Relaxed structures: F-43m AlSb(110) on Fm-3m LiI(100)

2 cells of AlSb(110) on 3 of LiI(100), with [1-10] along [011]; the film is strained by +2.7% and −3.2% in the plane and −0.4% along its normal. The learned potential PET-MAD placed the film on the substrate, for up to three pairs of terminations. DFT then relaxed up to 6 Å on each side of the interface, with the rest of the substrate held and the rest of the film rigid, and the same atoms of each slab alone.

The interface (22 Al, 21 I, 21 Li and 22 Sb atoms), relaxed in r2SCAN+rVV10:
86
Lattice="4.2215 0 0 0 12.6645 0 0 0 56" pbc="T T F"
I 2.116 2.107 6.548
I 2.116 6.328 6.548
I 2.116 10.55 6.548
Li 0.005 0.001 6.814
Li 0.005 4.223 6.814
Li 0.005 8.444 6.814
Li 2.124 2.118 9.477
Li 2.124 6.339 9.477
Li 2.124 10.561 9.477
I 0.003 4.219 9.608
I 0.003 8.441 9.608
I 0.003 12.662 9.608
Li 0 0 12.527
I 2.111 2.111 12.527
Li 0 4.221 12.527
I 2.111 6.332 12.527
Li 0 8.443 12.527
I 2.111 10.554 12.527
I 0 0 15.512
Li 2.111 2.111 15.512
I 0 4.221 15.512
Li 2.111 6.332 15.512
I 0 8.443 15.512
Li 2.111 10.554 15.512
Li 0 0 18.497
I 2.111 2.111 18.497
Li 0 4.221 18.497
I 2.111 6.332 18.497
Li 0 8.443 18.497
I 2.111 10.554 18.497
Li 2.107 6.108 21.286
I 4.218 4.072 21.38
I 4.216 8.61 21.417
Li 2.104 10.521 21.396
Li 2.107 2.118 21.555
I 4.217 12.639 22.058
I 2.101 6.376 23.932
Li 4.211 8.13 24.373
Li 4.211 11.926 24.961
I 2.096 2.844 25.196
Li 4.209 4.829 25.23
I 2.099 10.028 25.316
Sb 4.206 6.76 27.37
Sb 4.205 0.318 27.485
Al 2.095 1.836 27.719
Al 2.095 8.269 27.797
Sb 2.093 3.7 29.633
Al 4.204 5.317 29.631
Al 4.204 11.611 29.711
Sb 2.093 10.015 29.766
Al 2.092 2.137 31.832
Sb 4.203 0.518 31.869
Sb 4.203 6.808 31.855
Al 2.092 8.408 31.888
Sb 2.091 3.665 34.029
Al 4.204 5.274 34.029
Sb 2.091 9.997 34.029
Al 4.204 11.606 34.029
Sb 4.202 0.498 36.201
Al 2.094 2.108 36.201
Sb 4.202 6.831 36.201
Al 2.094 8.44 36.201
Sb 2.091 3.665 38.373
Al 4.204 5.274 38.373
Sb 2.091 9.997 38.373
Al 4.204 11.606 38.373
Sb 4.202 0.498 40.545
Al 2.094 2.108 40.545
Sb 4.202 6.831 40.545
Al 2.094 8.44 40.545
Sb 2.091 3.665 42.717
Al 4.204 5.274 42.717
Sb 2.091 9.997 42.717
Al 4.204 11.606 42.717
Sb 4.207 0.473 44.907
Al 2.096 2.09 44.867
Sb 4.207 6.805 44.907
Al 2.096 8.423 44.867
Sb 2.096 3.685 47.017
Sb 2.096 10.018 47.017
Al 4.209 5.306 47.151
Al 4.209 11.638 47.151
Al 2.091 1.619 48.645
Al 2.091 7.951 48.645
Sb 4.202 0.315 49.468
Sb 4.202 6.647 49.468

The strained slab of F-43m AlSb(110) alone (22 Al and 22 Sb atoms), relaxed in r2SCAN+rVV10:
44
Lattice="4.2215 0 0 0 12.6645 0 0 0 35.84" pbc="T T F"
Sb 4.188 0.291 6.826
Sb 4.189 6.623 6.826
Al 2.078 1.598 7.648
Al 2.079 7.928 7.647
Al 4.197 5.287 9.145
Al 4.197 11.618 9.144
Sb 2.084 3.669 9.275
Sb 2.085 9.999 9.273
Sb 4.194 0.459 11.385
Al 2.084 2.074 11.426
Sb 4.194 6.793 11.386
Al 2.084 8.407 11.427
Sb 2.079 3.65 13.575
Al 4.192 5.259 13.575
Sb 2.079 9.982 13.575
Al 4.192 11.591 13.575
Sb 4.189 0.483 15.747
Al 2.081 2.093 15.747
Sb 4.189 6.816 15.747
Al 2.081 8.425 15.747
Sb 2.079 3.65 17.919
Al 4.192 5.259 17.919
Sb 2.079 9.982 17.919
Al 4.192 11.591 17.919
Sb 4.189 0.483 20.091
Al 2.081 2.093 20.091
Sb 4.189 6.816 20.091
Al 2.081 8.425 20.091
Sb 2.079 3.65 22.263
Al 4.192 5.259 22.263
Sb 2.079 9.982 22.263
Al 4.192 11.591 22.263
Al 2.084 2.075 24.413
Al 2.084 8.408 24.413
Sb 4.194 0.458 24.453
Sb 4.194 6.79 24.453
Sb 2.084 3.67 26.563
Sb 2.084 10.002 26.563
Al 4.197 5.291 26.697
Al 4.197 11.623 26.697
Al 2.079 1.604 28.19
Al 2.079 7.936 28.19
Sb 4.19 0.299 29.014
Sb 4.19 6.632 29.014
